Relaxed structures: P4/nmm BiOCl(001) on R-3m NaInS2(10-14)

2 cells of BiOCl(001) on 1 of NaInS2(10-14), with [100] along [1-210]; the film is strained by +1.5% and −2.2% in the plane and +0.8% along its normal. The learned potential PET-MAD placed the film on the substrate, for up to three pairs of terminations. DFT then relaxed up to 6 Å on each side of the interface, with the rest of the substrate held and the rest of the film rigid, and the same atoms of each slab alone.

The interface (12 Bi, 12 Cl, 7 In, 7 Na, 12 O and 14 S atoms), relaxed in r2SCAN+rVV10:
64
Lattice="3.8076 0 0 0 7.9018 0 0 0 53.76" pbc="T T F"
S 1.908 6.941 7.165
Na 0.003 4.764 7.326
S 1.902 2.556 7.464
In 0.003 0.693 7.601
S 0 0.837 10.136
In 1.904 2.686 10.114
Na 1.904 6.601 10.074
S 0 4.488 10.205
S 1.904 2.686 12.773
Na 0 0.563 12.872
In 0 4.514 12.872
S 1.904 6.342 12.97
S 0 4.521 15.513
Na 1.904 2.398 15.611
In 1.904 6.348 15.611
S 0 0.275 15.71
S 1.904 6.355 18.253
In 0 0.281 18.351
Na 0 4.232 18.351
S 1.904 2.109 18.45
S 0.002 0.298 21.014
In 1.906 2.109 21.11
S 0.002 3.955 21.113
Na 1.906 6.081 21.158
In 0.004 4.05 23.674
Na 0.003 0.003 23.836
S 1.907 2.201 23.768
S 1.908 5.728 24.093
Cl 0.008 3.799 26.6
Cl 0.009 7.836 26.57
Bi 1.913 1.861 27.907
Bi 1.913 5.818 27.858
O 1.913 3.848 29.126
O 0.009 5.819 29.142
O 1.913 7.785 29.126
O 0.009 1.863 29.183
Bi 0.009 3.849 30.398
Bi 0.009 7.784 30.402
Cl 1.913 1.866 31.743
Cl 1.913 5.817 31.743
Cl 0.009 3.843 33.944
Cl 0.009 7.793 33.944
Bi 1.914 1.867 35.284
Bi 1.914 5.818 35.284
O 1.913 3.843 36.532
O 1.913 7.794 36.532
O 0.01 1.866 36.565
O 0.01 5.816 36.565
Bi 0.009 3.841 37.813
Bi 0.009 7.792 37.813
Cl 1.913 1.866 39.153
Cl 1.913 5.817 39.153
Cl 0.009 3.843 41.354
Cl 0.009 7.793 41.354
Bi 1.912 1.873 42.698
Bi 1.912 5.824 42.698
O 1.912 3.845 43.935
O 1.912 7.796 43.935
O 0.008 1.871 43.973
O 0.008 5.822 43.973
Bi 0.005 3.843 45.213
Bi 0.005 7.793 45.213
Cl 1.911 1.873 46.597
Cl 1.911 5.824 46.597

The strained slab of P4/nmm BiOCl(001) alone (12 Bi, 12 Cl and 12 O atoms), relaxed in r2SCAN+rVV10:
36
Lattice="3.8076 0 0 0 7.9018 0 0 0 33.6" pbc="T T F"
Cl 0.015 3.843 6.754
Cl 0.013 7.795 6.751
Bi 1.915 1.865 8.137
Bi 1.915 5.816 8.136
O 0.013 1.867 9.415
O 1.917 3.844 9.378
O 0.014 5.818 9.414
O 1.917 7.795 9.377
Bi 0.014 3.846 10.652
Bi 0.014 7.796 10.652
Cl 1.92 1.863 11.995
Cl 1.92 5.814 11.995
Cl 0.017 3.84 14.196
Cl 0.017 7.791 14.196
Bi 1.921 1.865 15.535
Bi 1.921 5.816 15.535
O 0.017 1.863 16.817
O 1.92 3.84 16.783
O 0.017 5.814 16.817
O 1.92 7.791 16.783
Bi 0.016 3.839 18.065
Bi 0.016 7.79 18.065
Cl 1.92 1.863 19.405
Cl 1.92 5.814 19.405
Cl 0.017 3.84 21.605
Cl 0.017 7.791 21.605
Bi 1.919 1.871 22.95
Bi 1.919 5.822 22.95
O 0.015 1.869 24.224
O 1.919 3.843 24.186
O 0.015 5.82 24.224
O 1.919 7.794 24.186
Bi 0.012 3.84 25.465
Bi 0.012 7.791 25.465
Cl 1.918 1.87 26.849
Cl 1.918 5.821 26.849
